Relaxed surfaces of CsZr7Y14Ni14Si14Cl14 (P-3)

Miller indices refer to the conventional cell with roughly a = 10.4 Å, c = 15.8 Å. A slab's termination, or an adsorbate's site, needn't be the most stable one. Unless it was free, the lattice is the bulk crystal's, which may come from another functional.

A (10-10) slab (42 Cl, 3 Cs, 42 Ni, 42 Si, 42 Y and 21 Zr atoms), relaxed in r2SCAN+rVV10:
192
Lattice="10.4394 0 0 0 15.7752 0 0 0 43.0806" pbc="T T F"
Si 6.682 6.511 8.081
Zr 4.444 8.011 8.3
Ni 6.667 8.923 8.278
Cl 6.616 13.011 8.349
Y 4.611 4.735 8.785
Y 4.641 11.291 8.764
Si 2.331 9.604 8.871
Cl 2.622 2.976 8.967
Ni 2.226 7.274 9.252
Si 0.147 6.375 9.44
Cl 10.263 12.943 9.531
Ni 0.314 8.85 9.6
Zr 8.401 7.912 9.743
Y 8.165 11.311 9.835
Y 8.31 4.748 9.853
Cl 6.125 2.984 10.229
Si 5.972 9.456 10.347
Ni 5.933 7.024 10.394
Ni 3.76 8.969 10.722
Cl 3.71 12.985 10.717
Si 3.738 6.444 10.788
Y 1.571 4.467 11.007
Y 1.406 11.355 11.005
Cl 9.686 2.828 11.405
Zr 1.433 7.861 11.621
Si 9.652 9.607 11.618
Ni 9.702 6.312 11.692
Ni 7.442 8.97 12.029
Cl 7.431 13.014 11.959
Cs 5.262 0.034 12.148
Si 7.446 6.453 12.086
Y 5.199 4.525 12.434
Y 5.264 11.329 12.409
Cl 3.051 2.677 12.809
Zr 5.094 7.896 12.825
Si 2.971 9.725 12.931
Ni 2.976 6.175 12.974
Cl 0.772 13.161 13.252
Ni 0.727 9.63 13.358
Si 0.744 5.996 13.456
Y 8.9 4.337 13.721
Y 8.98 11.482 13.697
Zr 9.063 7.89 13.966
Cl 6.63 2.653 14.079
Ni 6.679 6.22 14.233
Si 6.769 9.692 14.2
Cl 4.559 13.239 14.489
Ni 4.502 9.641 14.629
Si 4.433 6.026 14.741
Y 2.267 11.61 15.023
Y 2.215 4.169 15.124
Zr 2.231 7.895 15.12
Cl 10.338 2.6 15.486
Ni 10.406 6.175 15.549
Si 0.063 9.753 15.513
Si 8.161 6.054 15.944
Ni 8.256 9.568 15.893
Cl 8.288 13.188 15.882
Zr 5.961 7.901 16.334
Y 6.031 11.565 16.311
Y 5.942 4.229 16.445
Si 3.764 9.749 16.731
Ni 3.704 6.212 16.834
Cl 3.709 2.576 16.889
Si 1.465 6.052 17.212
Ni 1.534 9.62 17.21
Cl 1.555 13.179 17.295
Zr 9.693 7.89 17.518
Y 9.667 4.274 17.702
Y 9.737 11.521 17.669
Si 7.497 9.727 17.998
Ni 7.462 6.25 18.086
Cl 7.444 2.619 18.19
Si 5.22 6.142 18.516
Ni 5.244 9.528 18.478
Cl 5.239 13.091 18.555
Zr 2.981 7.917 18.693
Y 3.001 4.402 19.015
Y 3.019 11.389 18.984
Si 0.754 9.54 19.337
Ni 0.775 6.495 19.376
Cl 0.778 2.69 19.462
Si 8.984 6.156 19.784
Ni 8.956 9.506 19.786
Cl 8.952 13.103 19.887
Zr 6.822 7.924 19.996
Y 6.733 4.458 20.281
Y 6.695 11.343 20.255
Cl 4.516 2.805 20.718
Ni 4.489 6.867 20.699
Si 4.482 9.432 20.657
Si 2.283 6.302 21.106
Ni 2.256 9.13 21.101
Cl 2.175 13.008 21.118
Cs 0 0 21.54
Y 0.037 4.489 21.524
Zr 0 7.888 21.54
Y 10.402 11.286 21.557
Cl 8.264 2.767 21.963
Ni 8.183 6.645 21.98
Si 8.156 9.473 21.975
Si 5.957 6.343 22.423
Ni 5.951 8.908 22.382
Cl 5.924 12.97 22.362
Y 3.744 4.432 22.826
Y 3.706 11.317 22.799
Zr 3.617 7.852 23.085
Cl 1.487 2.672 23.193
Ni 1.483 6.269 23.294
Si 1.456 9.62 23.297
Cl 9.661 13.085 23.619
Si 9.685 6.235 23.743
Ni 9.664 9.281 23.704
Y 7.42 4.386 24.096
Y 7.438 11.373 24.065
Zr 7.459 7.859 24.387
Cl 5.2 2.685 24.525
Ni 5.195 6.248 24.603
Si 5.22 9.634 24.565
Cl 2.995 13.156 24.89
Ni 2.977 9.526 24.994
Si 2.943 6.048 25.083
Y 0.703 4.254 25.411
Y 0.772 11.501 25.378
Zr 0.747 7.885 25.563
Cl 8.884 2.596 25.786
Ni 8.905 6.155 25.871
Si 8.974 9.723 25.868
Ni 6.735 9.563 26.246
Cl 6.731 13.2 26.191
Si 6.675 6.027 26.35
Y 4.497 11.546 26.635
Zr 4.479 7.874 26.746
Y 4.408 4.21 26.769
Si 2.279 9.722 27.137
Cl 2.151 2.587 27.198
Ni 2.183 6.207 27.187
Ni 0.033 9.601 27.532
Si 10.376 6.022 27.568
Cl 0.101 13.175 27.594
Zr 8.208 7.88 27.961
Y 8.225 11.606 27.956
Y 8.173 4.165 28.058
Si 6.006 9.749 28.34
Ni 5.938 6.134 28.452
Cl 5.88 2.536 28.592
Ni 3.76 9.556 28.848
Si 3.67 6.083 28.881
Cl 3.81 13.122 29.001
Zr 1.377 7.886 29.115
Y 1.459 4.294 29.384
Y 1.539 11.438 29.359
Si 9.695 9.779 29.625
Ni 9.712 6.145 29.723
Cl 9.667 2.615 29.829
Si 7.468 6.05 30.15
Ni 7.464 9.6 30.106
Zr 5.346 7.879 30.256
Cl 7.389 13.098 30.272
Y 5.24 11.25 30.647
Y 5.175 4.446 30.672
Cs 5.178 15.741 30.933
Si 2.994 9.322 30.994
Cl 3.008 2.761 31.121
Ni 2.997 6.805 31.052
Ni 0.737 9.463 31.389
Si 0.787 6.168 31.462
Zr 9.006 7.914 31.459
Cl 0.753 12.947 31.675
Y 9.034 4.42 32.076
Y 8.869 11.308 32.074
Si 6.702 9.331 32.293
Cl 6.73 2.791 32.364
Ni 6.679 6.806 32.359
Si 4.467 6.319 32.734
Ni 4.506 8.751 32.686
Cl 4.314 12.791 32.852
Y 2.275 4.465 33.246
Y 2.129 11.027 33.227
Zr 2.039 7.863 33.338
Cl 0.176 2.832 33.55
Ni 10.126 6.925 33.481
Si 10.293 9.4 33.641
Ni 8.213 8.501 33.829
Cl 7.817 12.8 34.113
Si 8.108 6.171 34.21
Y 5.799 4.485 34.317
Y 5.829 11.04 34.296
Cl 3.823 2.765 34.732
Ni 3.772 6.852 34.802
Zr 5.995 7.764 34.78
Si 3.757 9.264 35

A (3-2-11) slab (56 Cl, 4 Cs, 56 Ni, 56 Si, 56 Y and 28 Zr atoms), relaxed in r2SCAN+rVV10 with the first 116 atoms held:
256
Lattice="18.9166 0 0 -4.5139 23.5675 0 0 0 30.853" pbc="T T F"
Y 6.258 14.993 12.524
Cl 8.909 16.046 12.467
Si 4.739 22.879 12.535
Si 3.522 14.032 12.592
Cl -0.645 20.906 12.644
Y 2.033 21.878 12.588
Ni 10.614 1.117 12.822
Zr 13.157 2.187 12.795
Ni 15.703 3.286 12.791
Y 0.915 6.055 12.993
Cl 3.54 7.085 12.969
Si -0.634 13.929 13.01
Si 17.078 5.094 13.064
Cl 12.916 11.931 13.11
Y 15.545 12.952 13.083
Ni 0.75 15.726 13.295
Zr 3.292 16.802 13.285
Ni 5.839 17.902 13.266
Cl 12.603 21.703 13.447
Cs 2.881 0.552 13.518
Y 10.196 4.007 13.547
Si 12.948 4.965 13.479
Y 9.968 20.664 13.49
Cl 7.561 2.968 13.59
Si 7.216 19.706 13.558
Ni 0.497 8.945 13.742
Ni 14.325 6.769 13.771
Zr 16.872 7.869 13.752
Cl 7.248 12.74 13.927
Si 1.881 10.742 14.027
Y 4.619 11.718 13.954
Y 0.332 18.616 14.044
Si 3.086 19.577 13.972
Cl -2.293 17.586 14.068
Ni 4.461 21.385 14.246
Zr 7.007 22.483 14.242
Ni 9.55 23.554 14.215
Y 18.13 2.793 14.449
Cl 1.892 3.765 14.393
Si 16.642 10.639 14.445
Si 15.425 1.792 14.502
Y 13.906 9.677 14.513
Cl 11.255 8.625 14.57
Ni -0.9 12.441 14.722
Zr 1.65 13.527 14.7
Ni 4.206 14.611 14.692
Si 11.292 1.693 14.925
Y 8.326 17.38 14.924
Cl 10.951 18.408 14.869
Y 8.558 0.731 14.987
Si 5.585 16.41 14.973
Cl 1.387 23.252 15
Ni 12.68 3.483 15.202
Zr 15.219 4.572 15.188
Ni 17.759 5.66 15.174
Y 2.964 8.412 15.39
Cl 5.622 9.458 15.377
Si 1.423 16.301 15.404
Si 0.231 7.45 15.452
Cl 14.974 14.302 15.507
Y -1.318 15.331 15.452
Ni 2.802 18.099 15.684
Zr 5.359 19.184 15.677
Ni 7.908 20.27 15.655
Cl 0.267 0.518 15.806
Y 12.308 6.351 15.927
Si 15.014 7.351 15.874
Si 9.283 22.072 15.931
Y 12.019 23.033 15.864
Cl 9.63 5.378 15.984
Zr 0.001 10.227 16.135
Ni 2.547 11.325 16.13
Ni 16.375 9.156 16.162
Y 6.676 14.095 16.333
Cl 9.301 15.125 16.309
Si 5.127 21.968 16.349
Si 3.922 13.134 16.404
Y 2.389 20.992 16.423
Cl -0.239 19.97 16.45
Ni 11.025 0.199 16.635
Zr 13.567 1.274 16.624
Ni 16.114 2.374 16.605
Y 1.327 5.136 16.83
Cl 3.961 6.175 16.786
Si -0.208 13.004 16.819
Si 17.491 4.179 16.898
Cs 8.642 8.591 16.858
Cl 13.322 11.008 16.93
Y 15.957 12.047 16.887
Ni 1.169 14.808 17.111
Zr 3.716 15.909 17.092
Ni 6.258 16.984 17.081
Si 13.361 4.049 17.312
Y 10.38 19.758 17.293
Cl 13.009 20.78 17.266
Cl 7.982 2.058 17.408
Y 10.607 3.088 17.384
Si 7.642 18.782 17.367
Ni 14.736 5.857 17.586
Zr 17.282 6.956 17.581
Ni 0.909 8.027 17.555
Cl 7.654 11.805 17.733
Si 2.269 9.832 17.842
Y 4.975 10.832 17.789
Si 3.486 18.678 17.785
Cl -1.9 16.665 17.91
Y 0.751 17.717 17.852
Zr 7.411 21.567 18.039
Ni 9.967 22.651 18.032
Ni 4.861 20.481 18.061
Cl 2.309 2.881 18.209
Si 15.86 0.882 18.312
Y -0.315 1.852 18.264
Cl 11.662 7.724 18.339
Y 14.319 8.771 18.326
Si -1.864 9.733 18.265
Cl 17.884 2.304 8.146
Si 12.661 0.513 8.229
Y 15.421 1.328 8.406
Si 2.816 15.138 8.714
Zr 12.609 3.156 8.85
Cl 8.192 16.771 8.768
Y 5.584 15.947 8.913
Ni 10.714 1.679 9.001
Si 16.421 6.178 9.148
Cl 2.723 7.966 9.104
Ni 14.593 4.743 9.254
Si 12.505 5.85 9.449
Y 0.253 7.008 9.365
Zr 2.761 17.77 9.361
Ni 0.852 16.316 9.486
Cl 11.944 22.628 9.487
Y 9.284 21.684 9.645
Cl 7.397 3.804 9.727
Ni 4.745 19.313 9.74
Si 6.54 20.729 9.675
Y 9.853 4.811 9.907
Ni 14.322 7.225 9.891
Zr 16.322 8.803 9.862
Cl 6.618 13.664 9.976
Si 2.663 20.461 9.99
Y 3.948 12.704 10.127
Ni -0.628 10.366 10.23
Si 1.18 11.772 10.171
Cl -2.492 18.449 10.23
Ni 13.533 0.954 10.402
Y 17.54 3.764 10.424
Y -0.001 19.423 10.4
Ni 4.465 21.847 10.36
Cl 1.29 4.74 10.477
Si 16.227 11.523 10.463
Zr 6.63 23.33 10.542
Cs 11.717 16.18 10.553
Si 14.821 2.846 10.662
Cl 11.069 9.638 10.784
Ni -0.874 12.887 10.838
Y 13.577 10.488 10.886
Ni 3.708 15.551 10.874
Y 7.681 18.365 10.945
Cl 10.405 19.326 10.874
Zr 1.285 14.383 11.01
Si 10.894 2.584 11.108
Y 8.174 1.643 11.177
Si 4.976 17.446 11.169
Ni 12.514 4.254 11.259
Ni 17.273 6.609 11.34
Cl 5.648 0.625 11.418
Y 2.392 9.368 11.413
Cl 5.027 10.423 11.383
Zr 14.858 5.494 11.605
Si -0.347 8.488 11.635
Si 1.032 17.202 11.601
Y -1.666 16.265 11.659
Cl 14.705 15.272 11.823
Ni 2.596 18.901 11.783
Ni 7.578 21.126 11.79
Y 11.93 7.309 11.939
Y 16.072 0.452 12.012
Cl -0.224 1.5 11.961
Si 14.63 8.253 12.046
Cl 9.315 6.278 12.116
Zr 5.005 20.143 12.081
Si 8.88 22.992 12.14
Ni 16.11 10.011 12.269
Ni 2.206 12.173 12.267
Zr -0.351 11.176 12.575
Zr 2.01 12.575 18.288
Ni -0.555 11.588 18.591
Ni 4.442 13.765 18.589
Si 11.705 0.752 18.718
Zr 15.577 3.615 18.778
Si 5.945 15.497 18.811
Cl 11.294 17.476 18.803
Y 4.496 23.314 18.844
Y 8.639 16.433 18.902
Cl 1.934 22.233 18.93
Cl 5.878 8.523 18.963
Ni 13.015 2.62 19.067
Ni -0.922 4.853 19.073
Y 3.356 7.506 19.2
Si 2.021 15.272 19.208
Zr 5.708 18.266 19.234
Si 0.644 6.559 19.258
Y -0.676 14.339 19.435
Cl 15.533 13.414 19.52
Ni 3.27 17.174 19.515
Cl -4.05 23.116 19.473
Ni 8.043 19.512 19.596
Si 15.596 6.313 19.691
Si 9.655 21.191 19.739
Y 12.393 22.124 19.671
Zr 0.374 9.371 19.843
Cl 10.213 4.393 19.943
Y 12.863 5.409 19.93
Ni 16.88 8.205 19.975
Ni 2.528 10.867 20.018
Y 6.98 13.257 19.988
Cl 9.498 14.115 20.079
Cs 14.585 16.819 20.154
Si 5.753 20.912 20.187
Zr 13.962 0.44 20.32
Y 1.692 4.323 20.437
Si 4.328 12.247 20.399
Cl 0.339 19.017 20.374
Y 3.022 20.02 20.429
Ni 7.076 22.779 20.448
Ni 16.128 1.916 20.495
Cl 4.139 5.342 20.644
Ni 2.263 13.409 20.629
Y 16.639 11.045 20.739
Si 0.477 11.978 20.705
Si 17.933 3.3 20.862
Cl 13.977 10.096 20.886
Zr 4.239 14.957 21
Ni 6.227 16.534 20.958
Y 10.637 18.988 20.98
Ni 15.859 4.439 21.113
Cl 13.193 19.836 21.092
Y 11.288 2.087 21.2
Si 14.047 3.038 21.175
Cl 8.64 1.126 21.358
Ni 0.831 7.453 21.372
Si 8.038 17.901 21.397
Zr -1.081 5.995 21.487
Y 1.391 16.755 21.467
Cl -1.21 15.911 21.64
Ni 5.954 19.012 21.595
Si 4.13 17.585 21.697
Ni 9.829 22.062 21.85
Y 15.014 7.814 21.959
Zr 7.936 20.594 22.028
Si -1.138 8.624 22.141
Cl 12.532 6.877 22.204
Y 5.15 22.441 22.442
Si 7.912 23.25 22.626
Cl 2.707 21.437 22.735

A (3-2-11) slab (56 Cl, 4 Cs, 56 Ni, 56 Si, 56 Y and 28 Zr atoms), relaxed in r2SCAN+rVV10 with the first 134 atoms held:
256
Lattice="18.9166 0 0 -4.5139 23.5675 0 0 0 31.7693" pbc="T T F"
Si 12.521 5.889 12.502
Y 9.557 21.583 12.485
Cl 12.182 22.613 12.462
Cl 7.155 3.891 12.603
Y 9.784 4.913 12.576
Si 6.803 20.622 12.557
Ni 13.906 7.687 12.788
Zr 16.447 8.762 12.777
Ni 0.078 9.862 12.758
Cl 6.842 13.663 12.939
Y 4.207 12.624 12.983
Cs 11.522 16.079 13.011
Y -0.079 19.535 13.039
Si 2.673 20.492 12.972
Si 1.455 11.667 13.05
Cl -2.714 18.496 13.083
Ni 13.653 0.905 13.234
Zr 6.597 23.397 13.245
Ni 4.05 22.296 13.264
Y 17.775 3.679 13.446
Cl 1.487 4.701 13.419
Si 15.037 2.703 13.52
Y 13.488 10.576 13.537
Si 16.242 11.537 13.465
Cl 10.863 9.546 13.56
Ni -1.3 13.345 13.739
Zr 1.246 14.444 13.734
Ni 3.789 15.515 13.707
Si 10.881 2.599 13.938
Y 7.856 18.32 13.942
Cl 10.534 19.293 13.885
Y 8.145 1.638 14.005
Si 5.15 17.32 13.995
Cl 5.494 0.585 14.063
Ni 12.255 4.401 14.214
Zr 14.805 5.487 14.192
Ni 17.362 6.572 14.185
Y 2.565 9.34 14.417
Cl 5.19 10.369 14.362
Si 1.017 17.221 14.418
Si -0.176 8.37 14.465
Cl 14.542 15.212 14.492
Y -1.717 16.259 14.479
Ni 2.405 19.011 14.695
Zr 4.944 20.099 14.681
Ni 7.484 21.188 14.667
Y 16.119 0.372 14.882
Cl -0.14 1.419 14.869
Y 11.838 7.291 14.945
Si 14.579 8.261 14.896
Si 8.872 22.977 14.944
Cl 9.213 6.263 15
Ni 2.147 12.23 15.147
Ni 15.958 10.06 15.177
Zr -0.402 11.144 15.169
Cl 8.909 16.046 15.299
Si 3.522 14.032 15.424
Y 6.258 14.993 15.356
Y 2.033 21.878 15.42
Si 4.739 22.879 15.367
Cl -0.645 20.906 15.476
Zr 13.157 2.187 15.627
Ni 15.703 3.286 15.623
Ni 10.614 1.117 15.654
Y 0.915 6.055 15.825
Cl 3.54 7.085 15.801
Si -0.634 13.929 15.842
Si 17.078 5.094 15.897
Cl 12.916 11.931 15.942
Y 15.545 12.952 15.915
Ni 0.75 15.726 16.128
Zr 3.292 16.802 16.117
Ni 5.839 17.902 16.098
Si 12.948 4.965 16.311
Y 9.968 20.664 16.322
Cl 12.603 21.703 16.279
Cs 2.881 0.552 16.351
Cl 7.561 2.968 16.423
Y 10.196 4.007 16.379
Si 7.216 19.706 16.39
Ni 14.325 6.769 16.604
Zr 16.872 7.869 16.584
Ni 0.497 8.945 16.574
Y 4.619 11.718 16.786
Cl 7.248 12.74 16.759
Si 3.086 19.577 16.805
Si 1.881 10.742 16.86
Cl -2.293 17.586 16.9
Y 0.332 18.616 16.876
Ni 9.55 23.554 17.047
Ni 4.461 21.385 17.078
Zr 7.007 22.483 17.074
Cl 1.892 3.765 17.225
Si 15.425 1.792 17.334
Y 18.13 2.793 17.281
Y 13.906 9.677 17.345
Si 16.642 10.639 17.277
Cl 11.255 8.625 17.402
Zr 1.65 13.527 17.532
Ni 4.206 14.611 17.524
Ni -0.9 12.441 17.554
Cl 10.951 18.408 17.701
Y 8.558 0.731 17.819
Si 11.292 1.693 17.757
Si 5.585 16.41 17.805
Y 8.326 17.38 17.756
Cl 1.387 23.252 17.832
Ni 12.68 3.483 18.034
Zr 15.219 4.572 18.02
Ni 17.759 5.66 18.007
Y 2.964 8.412 18.222
Cl 5.622 9.458 18.209
Si 1.423 16.301 18.236
Si 0.231 7.45 18.284
Cl 14.974 14.302 18.339
Y -1.318 15.331 18.284
Ni 2.802 18.099 18.517
Zr 5.359 19.184 18.509
Ni 7.908 20.27 18.487
Cl 0.267 0.518 18.639
Si 15.014 7.351 18.706
Y 12.019 23.033 18.696
Cl 9.63 5.378 18.816
Y 12.308 6.351 18.759
Si 9.283 22.072 18.763
Ni 16.375 9.156 18.994
Zr 0.001 10.227 18.967
Ni 2.547 11.325 18.962
Cl 9.301 15.125 19.141
Si 3.922 13.134 19.236
Y 6.676 14.095 19.165
Si 5.127 21.968 19.181
Cl -0.239 19.97 19.282
Y 2.389 20.992 19.255
Si 15.976 7.069 8.188
Cl 2.398 8.755 8.236
Y -0.193 7.906 8.404
Zr 15.93 9.743 8.756
Ni 14.059 8.25 8.977
Si 0.805 12.762 9.116
Cl 6.055 14.5 9.125
Ni -1.009 11.311 9.222
Y 3.558 13.579 9.34
Si 15.821 12.425 9.409
Cl 0.819 5.639 9.483
Y 17.082 4.662 9.618
Si 14.34 3.65 9.664
Cl 10.687 10.41 9.715
Y 13.194 11.346 9.839
Ni -1.291 13.808 9.856
Zr 0.729 15.381 9.873
Cs 5.888 7.954 10.118
Si 4.545 18.407 10.094
Ni 2.729 16.961 10.187
Cl 9.903 20.073 10.205
Y 7.361 19.243 10.276
Ni 12.317 4.946 10.364
Ni 16.741 7.591 10.376
Y 1.883 10.346 10.415
Cl 4.617 11.248 10.416
Si 0.618 18.089 10.431
Zr 14.41 6.271 10.461
Si -0.817 9.434 10.637
Cl 18.185 2.371 10.845
Cl 14.307 16.21 10.83
Y -2.036 17.084 10.846
Ni 2.434 19.461 10.813
Zr 4.515 20.987 10.929
Ni 6.613 22.473 10.985
Si 12.824 0.449 11.076
Y 15.565 1.362 11.071
Si 14.24 9.141 11.067
Cl 9 7.132 11.164
Y 11.515 8.245 11.152
Ni 15.852 10.812 11.208
Ni 1.7 13.158 11.306
Si 8.932 0.11 11.361
Y 5.673 15.957 11.402
Cl 8.38 16.931 11.449
Zr -0.75 12.089 11.58
Si 2.962 15.049 11.609
Ni 10.68 1.612 11.669
Ni 15.367 4.14 11.769
Cl -0.846 21.877 11.808
Y 1.682 22.717 11.766
Zr 12.85 3.12 11.934
Cl 3.038 8.07 11.904
Y 15.26 13.853 11.908
Y 0.414 7.031 11.982
Cl 12.608 12.856 12.045
Si -0.998 14.84 12.017
Si 16.659 6.014 12.098
Ni 0.449 16.607 12.265
Ni 5.44 18.789 12.261
Zr 2.921 17.728 12.534
Zr 13.516 1.248 19.208
Ni 11.004 0.223 19.489
Ni 15.945 2.44 19.51
Si -0.19 12.981 19.644
Si 17.453 4.171 19.748
Cl 3.85 6.162 19.677
Y 1.238 5.111 19.834
Cs 8.651 8.641 19.821
Y 16.028 11.973 19.772
Zr 3.61 15.887 19.813
Cl 13.445 10.895 19.865
Ni 1.091 14.863 19.983
Y 10.284 19.841 19.974
Cl 12.784 20.733 19.98
Si 13.536 3.927 20.141
Ni 5.779 17.395 20.077
Zr 17.222 6.931 20.165
Cl 8.138 2.064 20.344
Y 10.806 3.027 20.363
Ni 14.78 5.843 20.441
Si 7.524 18.902 20.395
Ni 0.62 8.188 20.536
Cl 7.432 11.828 20.508
Y 4.911 10.82 20.641
Si 2.214 9.867 20.681
Y 0.894 17.642 20.686
Si 3.637 18.556 20.667
Ni 5.331 20.102 20.764
Zr 7.43 21.594 20.785
Y 18.497 1.925 20.912
Cl 2.101 2.772 20.949
Cl -1.711 16.624 20.912
Ni 9.527 23.108 20.934
Si -1.633 9.573 21.122
Si 15.856 0.908 21.316
Cl 11.836 7.705 21.275
Zr 2.056 12.747 21.295
Y 14.558 8.693 21.352
Ni -0.239 11.391 21.361
Ni 4.152 14.055 21.382
Y 4.576 23.327 21.482
Ni 13.754 2.033 21.555
Cl 2.062 22.442 21.562
Si 11.932 0.589 21.654
Zr 15.746 3.609 21.922
Ni 17.751 5.199 21.89
Y 3.277 7.636 21.869
Cl 5.826 8.566 21.926
Y -0.614 14.335 22.135
Si 2.125 15.367 22.086
Si 0.657 6.567 22.321
Cl 15.672 13.34 22.281
Y 12.913 5.422 22.398
Ni -1.419 7.68 22.524
Cl 10.406 4.521 22.611
Si 15.666 6.246 22.618
Ni 2.428 10.759 22.759
Zr 0.561 9.251 22.996
Y 16.686 11.091 23.373
Si 0.512 11.928 23.558
Cl 14.236 10.091 23.665

A (21-30) slab (42 Cl, 3 Cs, 42 Ni, 42 Si, 42 Y and 21 Zr atoms), relaxed in r2SCAN+rVV10 with the first 76 atoms held:
192
Lattice="15.7752 0 0 0 27.62 0 0 0 27.78" pbc="T T F"
Y 4.333 12.112 11.928
Zr 7.886 12.108 11.936
Y 11.442 12.111 11.944
Si 6.155 24.798 12.112
Ni 9.454 24.802 12.102
Cl 13.128 24.812 12.077
Cl 2.663 9.864 12.266
Ni 6.312 9.864 12.266
Si 9.636 9.864 12.266
Y 4.333 22.546 12.437
Zr 7.889 22.537 12.436
Y 11.443 22.533 12.429
Si 6.135 7.609 12.597
Ni 9.467 7.61 12.585
Cl 13.119 7.608 12.598
Cl 2.656 20.285 12.756
Ni 6.308 20.297 12.751
Si 9.641 20.287 12.756
Y 4.333 5.348 12.911
Zr 7.889 5.353 12.904
Y 11.443 5.362 12.905
Si 6.155 18.047 13.078
Ni 9.454 18.036 13.08
Cl 13.128 18.01 13.083
Cl 2.656 3.105 13.247
Ni 6.308 3.095 13.239
Si 9.641 3.104 13.246
Cs 0 15.783 13.405
Y 4.397 15.783 13.405
Zr 7.888 15.783 13.405
Y 11.378 15.783 13.405
Si 6.135 0.841 13.564
Cl 13.119 0.84 13.563
Ni 9.467 0.851 13.57
Ni 6.322 13.53 13.73
Si 9.621 13.519 13.731
Cl 2.647 13.556 13.726
Y 4.333 26.204 13.905
Zr 7.886 26.213 13.905
Y 11.442 26.218 13.898
Si 6.135 11.279 14.054
Ni 9.467 11.268 14.059
Cl 13.119 11.28 14.054
Cl 2.656 23.958 14.212
Ni 6.308 23.956 14.224
Si 9.641 23.957 14.213
Y 4.333 9.032 14.381
Zr 7.886 9.028 14.374
Y 11.442 9.02 14.372
Si 6.139 21.701 14.544
Ni 9.463 21.701 14.544
Cl 13.112 21.701 14.544
Cl 2.647 6.754 14.733
Ni 6.322 6.764 14.708
Si 9.621 6.768 14.698
Y 4.333 19.455 14.866
Zr 7.889 19.458 14.874
Y 11.443 19.454 14.881
Si 6.155 4.504 15.024
Ni 9.454 4.51 15.033
Cl 13.128 4.527 15.054
Cl 2.647 17.174 15.172
Ni 6.322 17.191 15.194
Si 9.621 17.198 15.202
Y 4.333 2.248 15.346
Zr 7.886 2.243 15.353
Y 11.442 2.247 15.361
Si 6.155 14.934 15.529
Ni 9.454 14.938 15.519
Cl 13.128 14.948 15.494
Cl 2.663 0 15.683
Ni 6.312 0 15.683
Si 9.636 0 15.683
Y 11.443 12.669 15.846
Y 4.333 12.682 15.854
Zr 7.889 12.673 15.853
Si 6.471 24.267 8.064
Cl 12.999 24.141 8.325
Zr 7.972 22.016 8.394
Ni 8.851 24.278 8.36
Si 9.542 19.763 8.642
Y 11.321 22.025 8.726
Y 4.626 22.118 8.654
Cl 2.969 20.032 8.766
Si 6.375 17.446 9.037
Ni 7.173 19.636 8.952
Ni 8.822 17.646 9.234
Cl 12.989 17.269 9.281
Zr 7.906 15.25 9.549
Si 6.399 0.403 9.582
Si 9.459 13.013 9.635
Y 11.304 15.243 9.665
Y 4.512 15.267 9.66
Cl 12.987 0.162 9.761
Ni 8.923 0.321 9.767
Ni 6.948 12.853 9.828
Cl 2.811 13.219 9.924
Y 4.638 25.748 9.883
Si 6.304 10.631 10.011
Y 11.334 25.615 9.955
Ni 8.887 10.834 10.132
Cl 2.801 23.567 10.112
Cs 15.679 25.622 10.1
Zr 7.836 25.741 10.118
Cl 12.954 10.563 10.254
Ni 6.471 23.419 10.289
Si 9.585 23.39 10.336
Si 9.427 6.242 10.645
Y 4.434 8.479 10.65
Zr 7.882 8.49 10.587
Y 11.335 8.491 10.648
Si 6.331 21.144 10.596
Ni 9.208 21.116 10.593
Cl 13.039 21.081 10.592
Ni 6.917 6.111 10.812
Y 11.337 18.833 10.799
Y 4.473 18.96 10.779
Cl 2.816 6.379 10.866
Si 6.316 3.909 11.034
Ni 8.806 4.043 11.099
Cl 2.734 16.701 11.233
Zr 7.886 18.852 11.198
Cl 12.984 3.87 11.252
Ni 6.315 16.634 11.273
Si 9.584 16.626 11.288
Y 4.502 1.728 11.407
Y 11.434 1.697 11.451
Cl 2.711 27.125 11.464
Zr 7.85 1.612 11.594
Si 6.208 14.345 11.604
Ni 9.474 14.347 11.597
Cl 13.106 14.369 11.596
Ni 6.2 27.065 11.768
Si 9.707 27.066 11.793
Si 6.069 25.36 16.015
Ni 9.56 25.355 16.018
Si 9.643 10.418 16.106
Cl 2.641 10.42 16.181
Ni 6.256 10.452 16.159
Zr 7.933 23.19 16.194
Cl 13.001 25.315 16.207
Y 4.332 23.104 16.358
Y 11.292 23.088 16.366
Si 6.165 8.193 16.495
Ni 9.471 8.172 16.509
Cl 2.806 20.912 16.542
Zr 7.882 5.962 16.597
Cl 13.031 8.073 16.615
Ni 6.976 20.758 16.687
Si 9.466 20.889 16.748
Cs 15.757 5.913 16.841
Cl 12.999 18.385 16.889
Y 11.237 5.89 17.017
Y 4.482 5.954 16.952
Ni 8.875 18.685 16.972
Y 4.457 16.293 17.148
Si 6.359 18.561 17.135
Cl 2.737 3.736 17.221
Ni 6.572 3.686 17.181
Si 9.452 3.669 17.178
Zr 7.879 16.3 17.21
Y 11.309 16.352 17.151
Cl 2.729 14.293 17.429
Si 6.191 1.408 17.455
Ni 9.34 1.396 17.497
Cl 12.962 1.293 17.617
Ni 6.734 13.981 17.59
Zr 7.951 26.701 17.67
Cl 13.058 11.594 17.801
Ni 9.357 11.907 17.829
Si 9.432 14.178 17.788
Y 4.338 26.828 17.806
Y 11.2 26.689 17.883
Ni 6.897 24.482 18.025
Y 4.402 9.557 18.1
Y 11.28 9.631 18.145
Zr 7.891 9.728 18.111
Si 6.118 11.815 18.063
Cl 2.887 24.586 18.074
Si 9.398 24.416 18.202
Ni 6.996 7.237 18.532
Cl 2.72 7.452 18.472
Ni 8.677 5.22 18.833
Si 9.355 7.45 18.755
Cl 12.926 4.823 18.913
Y 11.197 2.713 19.099
Y 4.511 2.798 19.092
Si 6.295 5.09 19.106
Ni 6.983 0.581 19.436
Zr 7.854 2.832 19.376
Cl 2.924 0.713 19.579
Si 9.349 0.564 19.715
